Relaxed structures from a DFT study of a free-standing (-111) film of 5 cation layers cut from monoclinic (P21/c) Hf0.5Zr0.5O2; Hf and Zr in alternate planes, with 1 NH3 taken up on each face per 44 Å² cell

They can include metastable forms, forms that only their symmetry keeps from distorting, and reference structures, such as a clean host or a free molecule. Many lattices were held, and may come from another functional. Learned potentials proposed many of the starting structures, and made any amorphous part.

A film (6 H, 10 Hf, 2 N, 40 O and 10 Zr atoms), relaxed in r2SCAN+rVV10:
68
Lattice="6.7262 0 0 3.2387 6.5365 0 0 0 32.6" pbc="T T F"
H 5.858 0.981 6.987
H 4.225 1.067 7.175
N 5.09 0.771 7.614
H 8.314 6.289 7.762
O 8.506 4.448 8.742
O 5.564 3.515 9.167
O 0.37 0.101 9.293
O 3.387 2.278 9.536
Zr 3.561 4.417 9.655
Hf 5.411 1.529 9.815
O 7.296 6.467 10.098
Zr 2.107 0.824 10.216
Hf 7.137 4.416 10.232
O 7.323 2.269 10.65
O 5.165 5.344 10.917
O 2.369 4.404 11.258
O 5.101 1.904 11.841
O 2.342 1.121 12.27
O 6.885 4.224 12.473
Zr 7.067 2.038 12.785
O 3.411 6.506 12.848
Hf 5.365 5.599 13.036
Zr 8.833 4.969 13.231
O 4.087 4.062 13.422
Hf 3.854 2.038 13.475
O 7.311 6.393 13.778
O 1.884 2.936 14.01
O 5.782 2.091 14.366
O 5.123 6.104 15.028
O 9.07 5.262 15.42
O 3.607 1.838 15.626
Zr 7.079 6.175 15.941
O 6.89 4.121 15.99
Hf 2.11 3.245 16.184
Zr 5.581 2.59 16.368
O 7.551 1.691 16.537
Hf 3.847 6.193 16.616
O 4.063 4.008 16.925
O 5.363 0.571 17.152
O 5.78 6.23 17.515
O 1.883 3.698 18.182
O 5.823 2.896 18.563
O 3.597 5.99 18.772
O 3.63 1.751 19.105
Zr 3.831 3.793 19.081
Hf 5.585 0.866 19.318
Zr 2.322 0.241 19.514
O 7.54 5.842 19.673
Hf 7.348 3.793 19.776
O 7.507 1.619 20.085
O 5.363 4.707 20.302
O 2.564 3.908 20.709
O 5.29 1.374 21.293
O 2.537 0.478 21.639
O 7.08 3.574 21.911
Hf 5.583 4.998 22.332
Zr 7.252 1.404 22.354
O 3.662 5.871 22.485
Zr 2.283 4.288 22.759
Hf 4.098 1.388 22.881
O 4.324 3.511 22.983
O 7.266 5.752 23.296
O 2.146 2.297 23.405
O 5.881 1.352 23.817
H 9.312 6.105 24.809
N 2.596 5.09 24.982
H 3.467 4.828 25.43
H 8.557 4.877 25.613

A film (6 H, 10 Hf, 2 N, 40 O and 10 Zr atoms), relaxed in r2SCAN+rVV10:
68
Lattice="6.7262 0 0 3.2387 6.5365 0 0 0 31.7" pbc="T T F"
H 8.294 3.607 6.978
H 8.217 5.243 6.997
H 5.829 5.514 7.033
O 5.049 5.942 7.402
N 8.402 4.425 7.572
O 5.541 3.476 8.33
O 3.292 2.347 8.599
O 6.688 0.152 8.652
Zr 3.673 4.536 8.652
Zr 1.998 0.792 9.117
Hf 5.279 1.554 9.081
O 7.217 6.471 9.122
Hf 7.043 4.445 9.425
O 7.34 2.322 9.76
O 5.114 5.35 10.044
O 2.33 4.531 10.249
O 5.114 1.896 11.001
O 2.362 1.115 11.329
O 6.878 4.245 11.567
Zr 7.123 2.035 11.879
O 3.423 6.536 12.013
Hf 5.369 5.644 12.146
Zr 8.863 4.973 12.27
O 4.074 4.069 12.45
Hf 3.835 2.039 12.6
O 7.331 6.398 12.877
O 1.892 2.949 13.098
O 5.791 2.144 13.459
O 5.146 6.074 14.136
O 9.091 5.254 14.515
O 3.613 1.836 14.723
Zr 7.105 6.164 15.037
O 6.914 4.122 15.126
Hf 2.125 3.252 15.293
Zr 5.604 2.581 15.459
O 0.841 1.681 15.608
Hf 3.863 6.185 15.72
O 4.085 3.999 16.028
O 5.381 0.566 16.252
O 5.799 6.243 16.613
O 1.91 3.669 17.291
O 5.848 2.881 17.67
O 3.618 5.975 17.871
O 3.657 1.739 18.227
Zr 3.859 3.777 18.185
Hf 5.609 0.853 18.424
Zr 2.347 0.225 18.616
O 7.562 5.823 18.764
Hf 7.373 3.776 18.884
O 0.806 1.601 19.192
O 5.387 4.693 19.409
O 2.589 3.901 19.814
O 5.319 1.342 20.403
O 2.563 0.457 20.745
O 7.105 3.555 21.016
Hf 5.61 4.98 21.44
Zr 7.276 1.382 21.464
O 3.691 5.851 21.605
Zr 2.311 4.265 21.865
Hf 4.123 1.365 21.989
O 4.349 3.487 22.082
O 7.291 5.732 22.406
O 2.172 2.276 22.511
O 5.905 1.334 22.928
H 9.335 6.075 23.924
N 2.62 5.059 24.093
H 3.491 4.797 24.541
H 8.581 4.843 24.722

A film (6 H, 10 Hf, 2 N, 40 O and 10 Zr atoms), relaxed in r2SCAN+rVV10:
68
Lattice="6.7262 0 0 3.2387 6.5365 0 0 0 32.1" pbc="T T F"
H 4.461 6.39 6.996
H 5.861 5.546 7.182
H 8.3 3.588 7.564
N 5.056 5.925 7.677
O 8.402 4.391 8.085
O 5.571 3.465 8.726
O 6.699 0.154 9.011
O 3.319 2.328 8.953
Zr 3.696 4.527 9.026
Zr 2.017 0.791 9.509
Hf 5.291 1.539 9.469
O 7.223 6.466 9.566
Hf 7.068 4.442 9.817
O 7.36 2.307 10.159
O 5.103 5.337 10.408
O 2.342 4.541 10.64
O 5.123 1.895 11.389
O 2.371 1.104 11.731
O 6.878 4.243 11.943
Zr 7.13 2.028 12.271
O 3.431 6.531 12.4
Hf 5.373 5.639 12.533
Zr 8.869 4.969 12.654
O 4.08 4.063 12.837
Hf 3.844 2.034 12.989
O 7.338 6.389 13.267
O 1.897 2.948 13.485
O 5.797 2.137 13.85
O 5.153 6.062 14.521
O 9.097 5.247 14.905
O 3.617 1.828 15.111
Zr 7.113 6.155 15.424
O 6.92 4.114 15.516
Hf 2.131 3.245 15.68
Zr 5.609 2.574 15.85
O 0.848 1.673 15.995
Hf 3.869 6.177 16.107
O 4.091 3.991 16.416
O 5.387 0.559 16.639
O 5.804 6.233 16.999
O 1.915 3.662 17.677
O 5.853 2.873 18.057
O 3.623 5.967 18.257
O 3.661 1.73 18.609
Zr 3.864 3.768 18.571
Hf 5.613 0.845 18.809
Zr 2.352 0.216 19
O 7.567 5.815 19.151
Hf 7.378 3.768 19.27
O 0.811 1.593 19.576
O 5.392 4.685 19.793
O 2.594 3.891 20.2
O 5.322 1.338 20.786
O 2.567 0.451 21.129
O 7.11 3.547 21.401
Zr 7.281 1.375 21.845
Hf 5.614 4.973 21.823
O 3.694 5.844 21.985
Zr 2.316 4.257 22.25
Hf 4.128 1.358 22.373
O 4.354 3.481 22.467
O 7.295 5.725 22.788
O 2.177 2.268 22.896
O 5.91 1.327 23.309
H 9.34 6.073 24.306
N 2.623 5.057 24.477
H 3.492 4.796 24.929
H 8.582 4.844 25.104
